Relaxed structures: Pd(001) on CaSnO3(001) (orthorhombic perovskite structure)

The metal film is strained to fit the substrate, and the learned potential PET-MAD placed it. DFT then relaxed the substrate's upper half and the film's two nearest planes, with the rest of the film rigid.

The interface (16 Ca, 48 O, 48 Pd and 16 Sn atoms), relaxed in r2SCAN+rVV10:
128
Lattice="0 7.8699 0 -11.3406 0 0 0 0 28.7522" pbc="T T F"
O -6.635 0.076 5.5
O -0.965 0.076 5.5
O -6.635 3.852 5.5
O -0.964 3.852 5.5
O -8.803 5.899 5.723
O -3.133 5.899 5.723
Ca -11.196 5.899 5.983
Ca -5.526 5.899 5.983
Ca -11.221 1.964 6.239
Ca -5.551 1.964 6.239
Sn -8.333 4.014 6.45
Sn -2.663 4.014 6.45
O -8.83 1.964 6.548
O -3.16 1.964 6.548
Sn -8.333 7.784 6.45
Sn -2.663 7.784 6.45
O -10.155 4.285 7.424
O -4.485 4.285 7.424
O -10.155 7.514 7.425
O -4.485 7.514 7.425
O -7.462 4.288 8.237
O -1.792 4.288 8.237
O -7.462 7.513 8.238
O -1.792 7.513 8.238
O -5.923 1.965 8.521
O -0.253 1.965 8.521
Sn -11.323 0.006 9.113
Sn -5.653 0.006 9.113
Sn -11.323 3.926 9.112
Sn -5.653 3.926 9.112
Ca -8.233 1.966 9.19
Ca -2.563 1.966 9.19
Ca -8.822 5.899 9.153
Ca -3.151 5.899 9.153
O -11.106 5.901 9.661
O -5.436 5.901 9.661
O -9.643 0.428 10.229
O -3.973 0.428 10.229
O -9.643 3.507 10.229
O -3.973 3.507 10.229
O -6.777 0.415 10.818
O -1.112 0.439 10.806
O -6.777 3.482 10.813
O -1.097 3.52 10.827
O -8.252 5.884 11.365
O -2.585 5.889 11.371
Ca -5.354 1.947 11.825
Ca -11.02 1.961 11.8
Sn -8.463 3.907 11.897
Sn -2.808 3.922 11.894
Sn -8.465 7.851 11.891
Sn -2.797 7.867 11.89
Ca -0.251 5.842 11.98
Ca -5.915 5.908 11.988
O -8.713 1.945 12.426
O -3.039 1.957 12.411
O -4.528 7.506 12.941
O -10.177 4.279 12.991
O -4.486 4.351 13.007
O -10.145 7.388 12.987
O -7.278 4.388 13.539
O -1.595 7.384 13.518
O -1.656 4.228 13.611
O -7.314 7.501 13.608
O -0.183 1.854 14.082
O -5.908 2.025 14.106
Ca -8.777 5.817 14.525
Ca -8.256 1.786 14.619
Ca -2.56 2.071 14.598
Ca -3.05 5.922 14.55
Sn -5.565 0.085 14.713
Sn -11.266 3.789 14.727
Sn -5.634 3.965 14.72
Sn -11.281 7.786 14.684
O -11.178 5.793 15.173
O -5.351 5.962 15.163
O -3.639 0.265 15.431
O -9.389 0.037 15.623
O -9.366 3.632 15.564
O -3.775 3.688 15.649
Pd -0.932 2.788 17.136
Pd -0.987 6.668 17.123
Pd -6.603 0.705 17.157
Pd -6.681 4.618 17.169
Pd -2.803 0.742 17.259
Pd -10.498 0.81 17.251
Pd -8.467 2.698 17.307
Pd -4.81 2.661 17.252
Pd -10.38 4.709 17.337
Pd -2.794 4.653 17.264
Pd -4.772 6.578 17.291
Pd -8.46 6.699 17.285
Pd -8.52 0.749 19.249
Pd -4.744 0.718 19.23
Pd -0.977 0.744 19.202
Pd -6.629 2.675 19.239
Pd -2.841 2.689 19.241
Pd -4.756 4.647 19.249
Pd -0.973 4.686 19.23
Pd -10.433 6.649 19.245
Pd -6.643 6.62 19.245
Pd -2.847 6.623 19.227
Pd -10.435 2.703 19.256
Pd -8.508 4.679 19.267
Pd -10.418 0.725 21.211
Pd -6.637 0.725 21.211
Pd -2.857 0.725 21.211
Pd -8.527 2.693 21.211
Pd -4.747 2.693 21.211
Pd -0.967 2.693 21.211
Pd -10.418 4.66 21.211
Pd -6.637 4.66 21.211
Pd -2.857 4.66 21.211
Pd -8.527 6.627 21.211
Pd -4.747 6.627 21.211
Pd -0.967 6.627 21.211
Pd -8.527 0.725 23.157
Pd -4.747 0.725 23.157
Pd -0.967 0.725 23.157
Pd -10.418 2.693 23.157
Pd -6.637 2.693 23.157
Pd -2.857 2.693 23.157
Pd -8.527 4.66 23.157
Pd -4.747 4.66 23.157
Pd -0.967 4.66 23.157
Pd -10.418 6.627 23.157
Pd -6.637 6.627 23.157
Pd -2.857 6.627 23.157

The substrate's slab alone (16 Ca, 48 O and 16 Sn atoms), relaxed in r2SCAN+rVV10:
80
Lattice="0 7.8699 0 -11.3406 0 0 0 0 28.7522" pbc="T T F"
O -6.635 0.076 5.5
O -0.965 0.076 5.5
O -6.635 3.852 5.5
O -0.964 3.852 5.5
O -8.803 5.899 5.723
O -3.133 5.899 5.723
Ca -11.196 5.899 5.983
Ca -5.526 5.899 5.983
Ca -11.221 1.964 6.239
Ca -5.551 1.964 6.239
Sn -8.333 4.014 6.45
Sn -2.663 4.014 6.45
O -8.83 1.964 6.548
O -3.16 1.964 6.548
Sn -8.333 7.784 6.45
Sn -2.663 7.784 6.45
O -10.155 4.285 7.424
O -4.485 4.285 7.424
O -10.155 7.514 7.425
O -4.485 7.514 7.425
O -7.462 4.288 8.237
O -1.792 4.288 8.237
O -7.462 7.513 8.238
O -1.792 7.513 8.238
O -5.923 1.965 8.521
O -0.253 1.965 8.521
Sn -11.323 0.006 9.113
Sn -5.653 0.006 9.113
Sn -11.323 3.926 9.112
Sn -5.653 3.926 9.112
Ca -8.233 1.966 9.19
Ca -2.563 1.966 9.19
Ca -8.822 5.899 9.153
Ca -3.151 5.899 9.153
O -11.106 5.901 9.661
O -5.436 5.901 9.661
O -9.643 0.428 10.229
O -3.973 0.428 10.229
O -9.643 3.507 10.229
O -3.973 3.507 10.229
O -6.808 0.441 10.815
O -1.137 0.441 10.815
O -6.808 3.491 10.815
O -1.137 3.491 10.815
O -8.264 5.901 11.375
O -2.594 5.901 11.375
Ca -11.062 1.966 11.85
Ca -5.392 1.966 11.85
Sn -8.483 0.008 11.928
Sn -2.813 0.008 11.928
Sn -8.483 3.925 11.928
Sn -2.813 3.925 11.928
Ca -5.981 5.901 11.891
Ca -0.311 5.901 11.891
O -8.758 1.966 12.524
O -3.088 1.966 12.524
O -10.291 4.291 12.804
O -4.621 4.291 12.804
O -10.292 7.511 12.804
O -4.621 7.511 12.804
O -7.313 4.288 13.614
O -1.643 4.288 13.614
O -7.313 7.514 13.615
O -1.643 7.514 13.615
O -5.992 1.966 14.498
O -0.322 1.966 14.498
Sn -11.162 4.016 14.592
Sn -5.492 4.016 14.592
Sn -11.162 7.786 14.591
Sn -5.492 7.786 14.591
Ca -8.38 1.966 14.803
Ca -2.71 1.966 14.803
Ca -8.355 5.901 15.055
Ca -2.685 5.901 15.055
O -5.963 5.901 15.319
O -0.292 5.901 15.319
O -9.463 0.078 15.54
O -3.793 0.078 15.54
O -9.463 3.855 15.54
O -3.792 3.855 15.54

The strained film alone (48 Pd atoms), relaxed in r2SCAN+rVV10:
48
Lattice="0 7.8699 0 -11.3406 0 0 0 0 28.7522" pbc="T T F"
Pd -9.637 0.323 17.76
Pd -5.857 0.323 17.76
Pd -2.077 0.323 17.76
Pd -7.747 2.29 17.76
Pd -3.967 2.29 17.76
Pd -0.187 2.29 17.76
Pd -9.637 4.258 17.76
Pd -5.857 4.258 17.76
Pd -2.077 4.258 17.76
Pd -7.747 6.225 17.76
Pd -3.967 6.225 17.76
Pd -0.187 6.225 17.76
Pd -7.748 0.323 19.723
Pd -3.968 0.323 19.723
Pd -0.187 0.323 19.723
Pd -9.638 2.29 19.723
Pd -5.858 2.29 19.723
Pd -2.078 2.29 19.723
Pd -7.748 4.258 19.723
Pd -3.968 4.258 19.723
Pd -0.187 4.258 19.723
Pd -9.638 6.225 19.723
Pd -5.858 6.225 19.723
Pd -2.078 6.225 19.723
Pd -9.638 0.323 21.709
Pd -5.858 0.323 21.709
Pd -2.078 0.323 21.709
Pd -7.748 2.29 21.709
Pd -3.968 2.29 21.709
Pd -0.187 2.29 21.709
Pd -9.638 4.257 21.709
Pd -5.858 4.257 21.709
Pd -2.078 4.257 21.709
Pd -7.748 6.225 21.709
Pd -3.968 6.225 21.709
Pd -0.187 6.225 21.709
Pd -7.748 0.323 23.655
Pd -3.968 0.323 23.655
Pd -0.187 0.323 23.655
Pd -9.638 2.29 23.655
Pd -5.858 2.29 23.655
Pd -2.078 2.29 23.655
Pd -7.748 4.257 23.655
Pd -3.968 4.257 23.655
Pd -0.187 4.257 23.655
Pd -9.638 6.225 23.655
Pd -5.858 6.225 23.655
Pd -2.078 6.225 23.655
